Relaxed structures from a DFT study of an adlayer of N(CH3)2 on Sc/Si-terminated ScSi(010) (axes c < a < b)

They can include metastable forms and reference structures, such as a clean host or a free molecule. Learned potentials proposed many of the starting structures, and made any amorphous part.

A slab (C8H24N4Sc32Si32), relaxed in rev-vdW-DF2 with the first 32 atoms held:
100
Lattice="10.8048 0 0 -0.896 10.7675 0 0 0 25" pbc="T T F"
Sc 0.619 0.673 6
Sc 6.022 0.673 6
Sc 3.096 3.365 6
Sc 8.499 3.365 6
Sc 0.171 6.057 6
Sc 5.574 6.057 6
Sc 2.648 8.749 6
Sc 8.051 8.749 6
Si 3.321 0.673 6.562
Si 8.723 0.673 6.562
Si 0.395 3.365 6.562
Si 5.798 3.365 6.562
Si 2.873 6.057 6.562
Si 8.275 6.057 6.562
Si -0.053 8.749 6.562
Si 5.35 8.749 6.562
Si 4.559 2.019 8.182
Si 9.961 2.019 8.182
Si 1.634 4.711 8.182
Si 7.036 4.711 8.182
Si 4.111 7.403 8.182
Si 9.514 7.403 8.182
Si 1.186 10.095 8.182
Si 6.588 10.095 8.182
Sc 1.858 2.019 8.744
Sc 7.26 2.019 8.744
Sc 4.335 4.711 8.744
Sc 9.738 4.711 8.744
Sc 1.41 7.403 8.744
Sc 6.812 7.403 8.744
Sc 3.887 10.095 8.744
Sc 9.289 10.095 8.744
Sc 4.559 2.019 10.947
Sc 9.961 2.019 10.947
Sc 1.634 4.711 10.937
Sc 7.036 4.711 10.937
Sc 4.111 7.403 10.947
Sc 9.514 7.403 10.947
Sc 1.186 10.095 10.937
Sc 6.588 10.095 10.937
Si 1.858 2.019 11.499
Si 7.26 2.019 11.499
Si 4.335 4.711 11.499
Si 9.738 4.711 11.499
Si 1.41 7.403 11.499
Si 6.812 7.403 11.499
Si 3.887 10.095 11.499
Si 9.29 10.095 11.499
Si 0.707 0.592 13.078
Si 6.109 0.593 13.077
Si 3.009 3.445 13.077
Si 8.411 3.446 13.077
Si 0.259 5.976 13.077
Si 5.661 5.976 13.077
Si 2.561 8.829 13.077
Si 7.963 8.829 13.077
Sc 3.475 0.843 13.802
Sc 8.879 0.841 13.801
Sc 0.239 3.197 13.802
Sc 5.643 3.196 13.801
Sc 3.029 6.225 13.802
Sc 8.429 6.227 13.802
Sc -0.207 8.579 13.802
Sc 5.193 8.581 13.802
N 4.56 2.02 15.498
N 9.961 2.019 15.498
N 4.111 7.403 15.499
N 9.514 7.402 15.498
H 0.733 0.621 15.825
H 6.093 0.574 15.824
H 8.384 3.419 15.824
H 3.026 3.466 15.824
H 0.229 5.943 15.825
H 5.688 6.004 15.825
H 2.534 8.801 15.825
H 7.993 8.862 15.825
C 0.03 1.244 16.399
C 5.409 1.218 16.398
C 3.71 2.822 16.398
C 9.087 2.795 16.398
C -0.448 6.593 16.398
C 4.985 6.628 16.398
C 3.237 8.178 16.398
C 8.671 8.211 16.398
H 4.802 0.569 17.065
H 10.249 0.578 17.067
H 0.62 1.906 17.067
H 6.02 1.86 17.067
H 8.495 2.132 17.066
H 3.099 2.18 17.067
H 4.317 3.47 17.065
H 9.672 3.461 17.067
H 4.4 5.962 17.067
H 9.744 5.951 17.066
H 0.169 7.23 17.066
H 5.576 7.29 17.066
H 2.646 7.516 17.066
H 8.053 7.574 17.066
H 3.822 8.845 17.067
H 9.283 8.852 17.067

A slab (C8H24N4Sc32Si32), relaxed in rev-vdW-DF2 with the first 32 atoms held:
100
Lattice="10.8048 0 0 -0.896 10.7675 0 0 0 25" pbc="T T F"
Sc 0.619 0.673 6
Sc 6.022 0.673 6
Sc 3.096 3.365 6
Sc 8.499 3.365 6
Sc 0.171 6.057 6
Sc 5.574 6.057 6
Sc 2.648 8.749 6
Sc 8.051 8.749 6
Si 3.321 0.673 6.562
Si 8.723 0.673 6.562
Si 0.395 3.365 6.562
Si 5.798 3.365 6.562
Si 2.873 6.057 6.562
Si 8.275 6.057 6.562
Si -0.053 8.749 6.562
Si 5.35 8.749 6.562
Si 4.559 2.019 8.182
Si 9.961 2.019 8.182
Si 1.634 4.711 8.182
Si 7.036 4.711 8.182
Si 4.111 7.403 8.182
Si 9.514 7.403 8.182
Si 1.186 10.095 8.182
Si 6.588 10.095 8.182
Sc 1.858 2.019 8.744
Sc 7.26 2.019 8.744
Sc 4.335 4.711 8.744
Sc 9.738 4.711 8.744
Sc 1.41 7.403 8.744
Sc 6.812 7.403 8.744
Sc 3.887 10.095 8.744
Sc 9.289 10.095 8.744
Sc 4.559 2.019 10.947
Sc 9.961 2.019 10.947
Sc 1.634 4.711 10.937
Sc 7.036 4.711 10.937
Sc 4.111 7.403 10.947
Sc 9.513 7.403 10.947
Sc 1.186 10.094 10.937
Sc 6.588 10.094 10.937
Si 1.858 2.019 11.499
Si 7.26 2.019 11.499
Si 4.335 4.711 11.499
Si 9.737 4.711 11.499
Si 1.41 7.403 11.499
Si 6.812 7.403 11.499
Si 3.887 10.095 11.499
Si 9.289 10.094 11.499
Si 0.707 0.592 13.077
Si 6.109 0.592 13.077
Si 3.009 3.445 13.077
Si 8.411 3.445 13.077
Si 0.259 5.976 13.077
Si 5.661 5.976 13.077
Si 2.561 8.829 13.077
Si 7.963 8.829 13.077
Sc 3.475 0.842 13.802
Sc 8.879 0.841 13.801
Sc 0.239 3.196 13.802
Sc 5.642 3.195 13.802
Sc 3.028 6.225 13.802
Sc 8.43 6.226 13.802
Sc -0.208 8.579 13.802
Sc 5.194 8.58 13.801
N 4.558 2.019 15.498
N 9.961 2.018 15.498
N 4.111 7.402 15.498
N 9.514 7.402 15.498
H 0.717 0.602 15.825
H 6.098 0.579 15.825
H 8.4 3.434 15.825
H 3.018 3.459 15.824
H 0.251 5.965 15.824
H 5.671 5.986 15.825
H 2.55 8.819 15.825
H 7.972 8.839 15.825
C 0.021 1.233 16.398
C 5.412 1.222 16.398
C 3.705 2.817 16.398
C 9.096 2.804 16.398
C -0.436 6.606 16.398
C 4.976 6.618 16.398
C 3.247 8.188 16.398
C 8.659 8.198 16.399
H 4.809 0.573 17.068
H 10.232 0.573 17.066
H 0.619 1.888 17.067
H 6.021 1.868 17.066
H 8.498 2.148 17.067
H 3.095 2.171 17.066
H 4.308 3.467 17.066
H 9.689 3.463 17.066
H 4.383 5.959 17.067
H 9.767 5.955 17.067
H 0.172 7.252 17.065
H 5.576 7.273 17.066
H 2.649 7.534 17.068
H 8.052 7.552 17.067
H 3.841 8.849 17.065
H 9.262 8.85 17.066

A slab (C8H24N4Sc32Si32), relaxed in rev-vdW-DF2 with the first 32 atoms held:
100
Lattice="10.8048 0 0 -0.896 10.7675 0 0 0 25" pbc="T T F"
Sc 0.619 0.673 6
Sc 6.022 0.673 6
Sc 3.096 3.365 6
Sc 8.499 3.365 6
Sc 0.171 6.057 6
Sc 5.574 6.057 6
Sc 2.648 8.749 6
Sc 8.051 8.749 6
Si 3.321 0.673 6.562
Si 8.723 0.673 6.562
Si 0.395 3.365 6.562
Si 5.798 3.365 6.562
Si 2.873 6.057 6.562
Si 8.275 6.057 6.562
Si -0.053 8.749 6.562
Si 5.35 8.749 6.562
Si 4.559 2.019 8.182
Si 9.961 2.019 8.182
Si 1.634 4.711 8.182
Si 7.036 4.711 8.182
Si 4.111 7.403 8.182
Si 9.514 7.403 8.182
Si 1.186 10.095 8.182
Si 6.588 10.095 8.182
Sc 1.858 2.019 8.744
Sc 7.26 2.019 8.744
Sc 4.335 4.711 8.744
Sc 9.738 4.711 8.744
Sc 1.41 7.403 8.744
Sc 6.812 7.403 8.744
Sc 3.887 10.095 8.744
Sc 9.289 10.095 8.744
Sc 4.559 2.019 10.947
Sc 9.961 2.019 10.947
Sc 1.634 4.711 10.937
Sc 7.037 4.711 10.937
Sc 4.111 7.403 10.947
Sc 9.513 7.403 10.947
Sc 1.186 10.095 10.937
Sc 6.588 10.094 10.937
Si 1.858 2.019 11.499
Si 7.26 2.019 11.499
Si 4.335 4.711 11.499
Si 9.738 4.711 11.499
Si 1.41 7.403 11.499
Si 6.812 7.403 11.499
Si 3.887 10.094 11.499
Si 9.289 10.095 11.499
Si 0.707 0.593 13.077
Si 6.109 0.592 13.077
Si 3.009 3.445 13.077
Si 8.411 3.445 13.077
Si 0.259 5.976 13.077
Si 5.662 5.976 13.077
Si 2.561 8.829 13.077
Si 7.963 8.829 13.077
Sc 3.477 0.841 13.801
Sc 8.877 0.843 13.801
Sc 0.241 3.195 13.802
Sc 5.642 3.196 13.801
Sc 3.028 6.226 13.801
Sc 8.432 6.224 13.801
Sc -0.21 8.581 13.801
Sc 5.195 8.579 13.801
N 4.559 2.018 15.498
N 9.961 2.018 15.498
N 4.112 7.403 15.498
N 9.513 7.403 15.498
H 0.683 0.565 15.824
H 6.133 0.615 15.823
H 2.985 3.42 15.825
H 8.434 3.471 15.824
H 0.299 6.02 15.824
H 5.645 5.957 15.824
H 2.579 8.85 15.824
H 7.922 8.785 15.823
C 0.002 1.213 16.398
C 5.431 1.24 16.397
C 3.687 2.796 16.398
C 9.114 2.823 16.398
C -0.411 6.635 16.398
C 4.96 6.601 16.398
C 3.262 8.205 16.398
C 8.632 8.171 16.398
H 4.843 0.574 17.064
H 10.198 0.568 17.066
H 0.617 1.852 17.066
H 6.023 1.899 17.067
H 3.096 2.135 17.067
H 8.499 2.184 17.066
H 4.275 3.462 17.065
H 9.724 3.469 17.066
H 4.354 5.953 17.065
H 9.814 5.96 17.063
H 5.572 7.243 17.067
H 0.171 7.302 17.069
H 8.05 7.504 17.069
H 2.65 7.563 17.066
H 9.211 8.846 17.063
H 3.869 8.852 17.066

A slab (C8H24N4Sc32Si32), relaxed in rev-vdW-DF2 with the first 32 atoms held:
100
Lattice="10.8048 0 0 -0.896 10.7675 0 0 0 25" pbc="T T F"
Sc 0.619 0.673 6
Sc 6.022 0.673 6
Sc 3.096 3.365 6
Sc 8.499 3.365 6
Sc 0.171 6.057 6
Sc 5.574 6.057 6
Sc 2.648 8.749 6
Sc 8.051 8.749 6
Si 3.321 0.673 6.562
Si 8.723 0.673 6.562
Si 0.395 3.365 6.562
Si 5.798 3.365 6.562
Si 2.873 6.057 6.562
Si 8.275 6.057 6.562
Si -0.053 8.749 6.562
Si 5.35 8.749 6.562
Si 4.559 2.019 8.182
Si 9.961 2.019 8.182
Si 1.634 4.711 8.182
Si 7.036 4.711 8.182
Si 4.111 7.403 8.182
Si 9.514 7.403 8.182
Si 1.186 10.095 8.182
Si 6.588 10.095 8.182
Sc 1.858 2.019 8.744
Sc 7.26 2.019 8.744
Sc 4.335 4.711 8.744
Sc 9.738 4.711 8.744
Sc 1.41 7.403 8.744
Sc 6.812 7.403 8.744
Sc 3.887 10.095 8.744
Sc 9.289 10.095 8.744
Sc 4.559 2.019 10.947
Sc 9.962 2.019 10.947
Sc 1.634 4.711 10.937
Sc 7.036 4.711 10.937
Sc 4.111 7.403 10.947
Sc 9.514 7.403 10.947
Sc 1.186 10.095 10.937
Sc 6.588 10.095 10.937
Si 1.858 2.019 11.499
Si 7.26 2.019 11.499
Si 4.335 4.711 11.499
Si 9.738 4.711 11.499
Si 1.41 7.403 11.499
Si 6.812 7.403 11.499
Si 3.887 10.095 11.499
Si 9.29 10.095 11.499
Si 0.707 0.593 13.077
Si 6.109 0.593 13.077
Si 3.009 3.446 13.077
Si 8.411 3.446 13.077
Si 0.259 5.976 13.077
Si 5.662 5.976 13.077
Si 2.561 8.829 13.077
Si 7.964 8.83 13.077
Sc 3.477 0.842 13.802
Sc 8.878 0.843 13.802
Sc 0.241 3.195 13.801
Sc 5.642 3.196 13.802
Sc 3.028 6.226 13.802
Sc 8.431 6.225 13.802
Sc -0.209 8.58 13.801
Sc 5.195 8.579 13.801
N 4.559 2.019 15.498
N 9.962 2.019 15.498
N 4.112 7.403 15.498
N 9.514 7.403 15.498
H 0.687 0.57 15.825
H 6.124 0.607 15.825
H 2.995 3.432 15.825
H 8.431 3.469 15.825
H 0.278 5.995 15.825
H 5.651 5.963 15.825
H 2.572 8.843 15.825
H 7.945 8.811 15.825
C 0.005 1.216 16.398
C 5.427 1.237 16.398
C 3.692 2.802 16.398
C 9.114 2.823 16.398
C -0.421 6.623 16.398
C 4.965 6.605 16.398
C 3.259 8.201 16.398
C 8.645 8.183 16.398
H 4.836 0.576 17.067
H 10.203 0.571 17.067
H 0.619 1.858 17.066
H 6.024 1.893 17.066
H 3.095 2.146 17.067
H 8.501 2.182 17.067
H 4.284 3.463 17.066
H 9.722 3.469 17.066
H 4.361 5.955 17.066
H 9.794 5.96 17.067
H 0.174 7.282 17.066
H 5.574 7.25 17.066
H 8.05 7.525 17.067
H 2.651 7.557 17.067
H 9.234 8.847 17.066
H 3.863 8.852 17.066

A slab (C10H30N5Sc32Si32), relaxed in rev-vdW-DF2 with the first 32 atoms held:
109
Lattice="10.8048 0 0 -0.896 10.7675 0 0 0 25" pbc="T T F"
Sc 0.619 0.673 6
Sc 6.022 0.673 6
Sc 3.096 3.365 6
Sc 8.499 3.365 6
Sc 0.171 6.057 6
Sc 5.574 6.057 6
Sc 2.648 8.749 6
Sc 8.051 8.749 6
Si 3.321 0.673 6.562
Si 8.723 0.673 6.562
Si 0.395 3.365 6.562
Si 5.798 3.365 6.562
Si 2.873 6.057 6.562
Si 8.275 6.057 6.562
Si -0.053 8.749 6.562
Si 5.35 8.749 6.562
Si 4.559 2.019 8.182
Si 9.961 2.019 8.182
Si 1.634 4.711 8.182
Si 7.036 4.711 8.182
Si 4.111 7.403 8.182
Si 9.514 7.403 8.182
Si 1.186 10.095 8.182
Si 6.588 10.095 8.182
Sc 1.858 2.019 8.744
Sc 7.26 2.019 8.744
Sc 4.335 4.711 8.744
Sc 9.738 4.711 8.744
Sc 1.41 7.403 8.744
Sc 6.812 7.403 8.744
Sc 3.887 10.095 8.744
Sc 9.289 10.095 8.744
Sc 9.94 2.038 10.917
Sc 1.649 4.713 10.926
Sc 7.044 4.708 10.944
Sc 4.134 7.382 10.931
Sc 1.171 10.09 10.939
Sc 6.576 10.094 10.941
Sc 4.549 1.999 10.953
Sc 9.536 7.432 10.956
Si 1.857 2.03 11.466
Si 9.742 4.736 11.511
Si 1.418 7.391 11.473
Si 6.836 7.404 11.514
Si 3.887 10.093 11.479
Si 9.264 10.102 11.485
Si 7.24 2.015 11.559
Si 4.349 4.682 11.55
Si 0.557 0.726 13.005
Si 2.681 8.709 13.006
Si 5.957 0.632 13.142
Si 3.076 3.294 13.148
Si 8.501 3.399 13.124
Si 5.635 6.042 13.102
Si 0.214 6.098 13.118
Si 8.071 8.772 13.129
Sc 0.39 3.384 13.572
Sc 5.33 8.716 13.67
Sc 3.165 0.488 13.83
Sc 8.699 0.687 13.835
Sc 2.925 6.036 13.765
Sc 8.359 6.111 13.842
Sc 0.056 8.909 13.802
Sc 5.789 3.339 13.886
N 1.216 10.229 15.445
H 5.355 7.399 15.615
H 1.72 8.176 15.599
N 3.407 6.593 15.685
H 4.01 8.646 15.741
H 1.473 1.46 15.805
N 8.512 0.738 15.855
N 5.441 3.164 15.868
H 10.186 4.774 15.937
N 8.736 6.302 15.851
H 4.295 1.399 15.989
H 6.292 9.873 15.951
H 9.727 2.437 16.114
C 4.341 7.612 16.058
C 1.145 8.957 16.133
H 6.751 4.793 16.17
H 7.484 7.961 16.168
C 1.409 0.455 16.263
H 0.079 8.596 16.257
H 0.332 0.22 16.373
H 2.065 5.147 16.409
C 4.532 2.308 16.581
C 9.638 5.461 16.607
C 6.706 10.671 16.6
C 9.034 1.795 16.688
C 6.017 4.18 16.726
C 8.101 7.253 16.738
H 3.569 2.807 16.832
C 2.701 5.969 16.788
H 6.738 0.475 16.999
H 8.231 2.456 17.073
H 5.256 4.871 17.141
H 4.523 7.686 17.147
H -0.409 6.059 17.16
H 1.532 8.996 17.171
H 1.863 0.524 17.271
H 2.031 6.665 17.335
H 8.848 7.852 17.307
H 9.103 4.838 17.357
H 4.965 1.94 17.537
H 3.385 5.521 17.536
H 7.453 6.756 17.495
H 7.199 10.16 17.456
H 9.595 1.407 17.567
H 6.553 3.732 17.591

A slab (C10H30N5Sc32Si32), relaxed in rev-vdW-DF2 with the first 32 atoms held:
109
Lattice="10.8048 0 0 -0.896 10.7675 0 0 0 25" pbc="T T F"
Sc 0.619 0.673 6
Sc 6.022 0.673 6
Sc 3.096 3.365 6
Sc 8.499 3.365 6
Sc 0.171 6.057 6
Sc 5.574 6.057 6
Sc 2.648 8.749 6
Sc 8.051 8.749 6
Si 3.321 0.673 6.562
Si 8.723 0.673 6.562
Si 0.395 3.365 6.562
Si 5.798 3.365 6.562
Si 2.873 6.057 6.562
Si 8.275 6.057 6.562
Si -0.053 8.749 6.562
Si 5.35 8.749 6.562
Si 4.559 2.019 8.182
Si 9.961 2.019 8.182
Si 1.634 4.711 8.182
Si 7.036 4.711 8.182
Si 4.111 7.403 8.182
Si 9.514 7.403 8.182
Si 1.186 10.095 8.182
Si 6.588 10.095 8.182
Sc 1.858 2.019 8.744
Sc 7.26 2.019 8.744
Sc 4.335 4.711 8.744
Sc 9.738 4.711 8.744
Sc 1.41 7.403 8.744
Sc 6.812 7.403 8.744
Sc 3.887 10.095 8.744
Sc 9.289 10.095 8.744
Sc 4.561 2.023 10.943
Sc 1.667 4.723 10.94
Sc 7.072 4.71 10.94
Sc 4.11 7.406 10.94
Sc 9.517 7.404 10.94
Sc 1.152 10.101 10.937
Sc 6.56 10.096 10.942
Sc 9.961 2.02 10.958
Si 6.813 7.401 11.445
Si 1.851 2.028 11.534
Si 4.362 4.715 11.497
Si 9.762 4.701 11.519
Si 1.415 7.414 11.459
Si 3.865 10.099 11.482
Si 9.273 10.106 11.53
Si 7.27 2.025 11.551
Si 0.278 6.031 13.034
Si 5.668 6.035 13.046
Si 7.931 8.769 13.037
Si 6 0.624 13.092
Si 3.105 3.418 13.089
Si 2.545 8.801 13.059
Si 0.617 0.656 13.169
Si 8.528 3.397 13.17
Sc 3.334 0.716 13.662
Sc 8.444 6.191 13.735
Sc 5.78 3.328 13.791
Sc 3.038 6.215 13.823
Sc -0.26 8.611 13.81
Sc 5.185 8.622 13.819
Sc 8.695 0.64 13.858
Sc 0.45 3.399 13.898
N 9.597 7.582 15.424
N 4.117 7.41 15.506
H 3.239 2.003 15.602
H 7.512 7.47 15.576
H 4.514 0.679 15.705
N 5.226 2.701 15.673
H 0.896 7.667 15.692
N 8.503 0.162 15.836
H 5.504 5.817 15.796
H 5.561 10.451 15.786
N 0.706 3.668 15.914
H 2.742 9 15.866
C 4.241 1.732 16.035
H 2.749 4.202 15.995
H 8.368 5.962 16.13
C 8.425 7.097 16.089
H 0.173 6.151 16.238
C -0.009 7.24 16.18
H 10.528 0.56 16.288
H 9.504 3.086 16.269
H 6.89 3.789 16.366
C 4.899 6.52 16.384
C 3.376 8.293 16.423
C 6.449 10.312 16.433
H 6.59 9.221 16.62
C 9.638 0.09 16.738
C 6.155 3.047 16.736
C 1.868 4.102 16.656
C 10.388 3.464 16.812
H 9.009 9.807 16.987
H 4.068 1.647 17.126
H 6.745 2.186 17.104
H 4.241 5.926 17.053
H 5.577 7.095 17.052
H 2.728 7.716 17.116
H 4.063 8.881 17.067
H 1.708 5.077 17.171
H 8.34 7.403 17.151
H -0.043 7.669 17.202
H 10.089 4.402 17.334
H 6.187 10.753 17.422
H 2.144 3.381 17.458
H -0.176 2.728 17.607
H 5.64 3.511 17.604
H 9.431 0.612 17.697

A slab (C10H30N5Sc32Si32), relaxed in rev-vdW-DF2 with the first 32 atoms held:
109
Lattice="10.8048 0 0 -0.896 10.7675 0 0 0 25" pbc="T T F"
Sc 0.619 0.673 6
Sc 6.022 0.673 6
Sc 3.096 3.365 6
Sc 8.499 3.365 6
Sc 0.171 6.057 6
Sc 5.574 6.057 6
Sc 2.648 8.749 6
Sc 8.051 8.749 6
Si 3.321 0.673 6.562
Si 8.723 0.673 6.562
Si 0.395 3.365 6.562
Si 5.798 3.365 6.562
Si 2.873 6.057 6.562
Si 8.275 6.057 6.562
Si -0.053 8.749 6.562
Si 5.35 8.749 6.562
Si 4.559 2.019 8.182
Si 9.961 2.019 8.182
Si 1.634 4.711 8.182
Si 7.036 4.711 8.182
Si 4.111 7.403 8.182
Si 9.514 7.403 8.182
Si 1.186 10.095 8.182
Si 6.588 10.095 8.182
Sc 1.858 2.019 8.744
Sc 7.26 2.019 8.744
Sc 4.335 4.711 8.744
Sc 9.738 4.711 8.744
Sc 1.41 7.403 8.744
Sc 6.812 7.403 8.744
Sc 3.887 10.095 8.744
Sc 9.289 10.095 8.744
Sc 4.535 2.038 10.918
Sc 1.635 4.702 10.944
Sc 7.033 4.722 10.94
Sc 9.535 7.381 10.931
Sc 1.184 10.08 10.926
Sc 6.591 10.11 10.94
Sc 9.932 1.994 10.956
Sc 4.129 7.414 10.954
Si 1.83 2.012 11.511
Si 7.248 2.043 11.483
Si 9.735 4.686 11.514
Si 6.812 7.402 11.479
Si 3.875 10.094 11.466
Si 9.301 10.087 11.473
Si 4.334 4.731 11.56
Si 1.438 7.391 11.551
Si 5.963 0.73 13.005
Si 8.092 8.72 13.005
Si 0.581 0.627 13.117
Si 8.47 3.343 13.128
Si 3.055 3.36 13.123
Si 0.189 5.997 13.103
Si 5.607 6.123 13.144
Si 2.716 8.775 13.149
Sc 3.3 0.678 13.574
Sc 8.305 6.08 13.667
Sc 8.572 0.552 13.802
Sc 0.337 3.275 13.844
Sc 5.775 3.385 13.836
Sc -0.03 8.697 13.767
Sc 5.521 8.918 13.829
Sc 2.894 6.067 13.888
N 6.459 10.042 15.445
H 9.617 6.161 15.619
H 8.549 9.73 15.597
H 8.261 7.398 15.738
N -0.548 8.17 15.685
N 0.119 2.889 15.85
H 4.409 10.489 15.802
N 5.64 3.512 15.856
N 3.025 6.419 15.873
H 1.751 1.558 15.964
H 7.103 5.019 16.005
H 4.684 7.715 15.988
H 4.075 2.118 16.057
H 9.165 4.005 16.141
C 9.319 7.154 16.059
C 7.718 10.232 16.131
H 1.517 4.973 16.181
H 8.875 0.559 16.253
C 5.403 10.648 16.261
H 6.431 0.974 16.372
H 0.778 9.632 16.408
C 1.016 2.056 16.622
C 6.363 4.488 16.637
C 3.802 7.4 16.584
C 4.624 2.871 16.655
C 9.916 3.452 16.723
C 2.069 5.755 16.735
H 3.222 8.315 16.836
C 0.019 8.922 16.789
H 3.87 3.592 17.028
H 5.691 5.261 17.063
H 9.258 6.97 17.149
H 0.469 1.258 17.17
H 1.317 6.453 17.157
H 7.717 9.845 17.169
H 9.375 2.664 17.294
H -0.731 9.525 17.344
H 5.375 10.188 17.27
H 1.585 2.639 17.377
H 5.045 2.343 17.54
H 6.928 4.028 17.477
H 10.351 4.145 17.477
H 4.209 6.999 17.538
H 0.532 8.277 17.529
H 2.568 5.259 17.596

A slab (C10H30N5Sc32Si32), relaxed in rev-vdW-DF2 with the first 32 atoms held:
109
Lattice="10.8048 0 0 -0.896 10.7675 0 0 0 25" pbc="T T F"
Sc 0.619 0.673 6
Sc 6.022 0.673 6
Sc 3.096 3.365 6
Sc 8.499 3.365 6
Sc 0.171 6.057 6
Sc 5.574 6.057 6
Sc 2.648 8.749 6
Sc 8.051 8.749 6
Si 3.321 0.673 6.562
Si 8.723 0.673 6.562
Si 0.395 3.365 6.562
Si 5.798 3.365 6.562
Si 2.873 6.057 6.562
Si 8.275 6.057 6.562
Si -0.053 8.749 6.562
Si 5.35 8.749 6.562
Si 4.559 2.019 8.182
Si 9.961 2.019 8.182
Si 1.634 4.711 8.182
Si 7.036 4.711 8.182
Si 4.111 7.403 8.182
Si 9.514 7.403 8.182
Si 1.186 10.095 8.182
Si 6.588 10.095 8.182
Sc 1.858 2.019 8.744
Sc 7.26 2.019 8.744
Sc 4.335 4.711 8.744
Sc 9.738 4.711 8.744
Sc 1.41 7.403 8.744
Sc 6.812 7.403 8.744
Sc 3.887 10.095 8.744
Sc 9.289 10.095 8.744
Sc 4.563 2.021 10.942
Sc 1.67 4.717 10.938
Sc 7.072 4.71 10.944
Sc 4.11 7.406 10.941
Sc 9.513 7.403 10.939
Sc 1.15 10.099 10.932
Sc 6.56 10.091 10.945
Sc 9.96 2.016 10.959
Si 1.411 7.413 11.445
Si 1.85 2.019 11.528
Si 4.365 4.716 11.497
Si 9.761 4.7 11.523
Si 6.809 7.401 11.456
Si 3.865 10.101 11.483
Si 9.269 10.105 11.527
Si 7.27 2.018 11.558
Si 0.296 6.033 13.029
Si 2.547 8.796 13.043
Si 7.948 8.771 13.043
Si 5.999 0.618 13.109
Si 3.11 3.408 13.073
Si 5.669 6.032 13.06
Si 0.613 0.641 13.175
Si 8.53 3.382 13.167
Sc 3.328 0.713 13.664
Sc -0.213 8.612 13.738
Sc 5.783 3.329 13.792
Sc 3.026 6.209 13.831
Sc 8.489 6.188 13.8
Sc 5.172 8.622 13.811
Sc 8.695 0.631 13.899
Sc 0.459 3.393 13.859
N 9.456 7.163 15.421
N 4.053 7.48 15.503
H 3.206 2.071 15.61
H 0.734 7.261 15.578
N 5.197 2.779 15.682
H 7.35 7.064 15.688
H 4.485 0.763 15.778
N 0.787 3.859 15.819
H 2.841 4.343 15.823
H 2.629 9.041 15.79
N 8.515 0.343 15.921
H 5.422 5.892 15.861
H 5.579 10.587 15.91
C 4.204 1.823 16.067
C -0.176 7.633 16.096
H 9.559 3.433 16.225
C 8.258 7.473 16.189
H -0.111 8.766 16.152
H 8.075 8.558 16.286
H 10.512 0.888 16.353
H 6.786 3.982 16.36
C 4.821 6.621 16.42
C 3.273 8.37 16.379
C 1.939 4.444 16.459
C 6.437 10.637 16.605
C 10.442 3.89 16.706
H 1.79 5.523 16.703
C 6.032 3.276 16.762
C 9.607 0.513 16.86
H 10.162 4.928 16.993
H 3.932 8.995 17.019
H 4.153 6.058 17.104
H 5.497 7.212 17.073
H 2.627 7.795 17.077
H 6.575 9.631 17.065
H 4.017 1.779 17.158
H 8.292 7.009 17.196
H -0.099 7.31 17.153
H 6.601 2.482 17.28
H 7.031 0.538 17.441
H 2.185 3.953 17.428
H 8.979 10.329 17.373
H 5.448 3.83 17.526
H -0.17 3.329 17.645
H 9.347 1.235 17.663
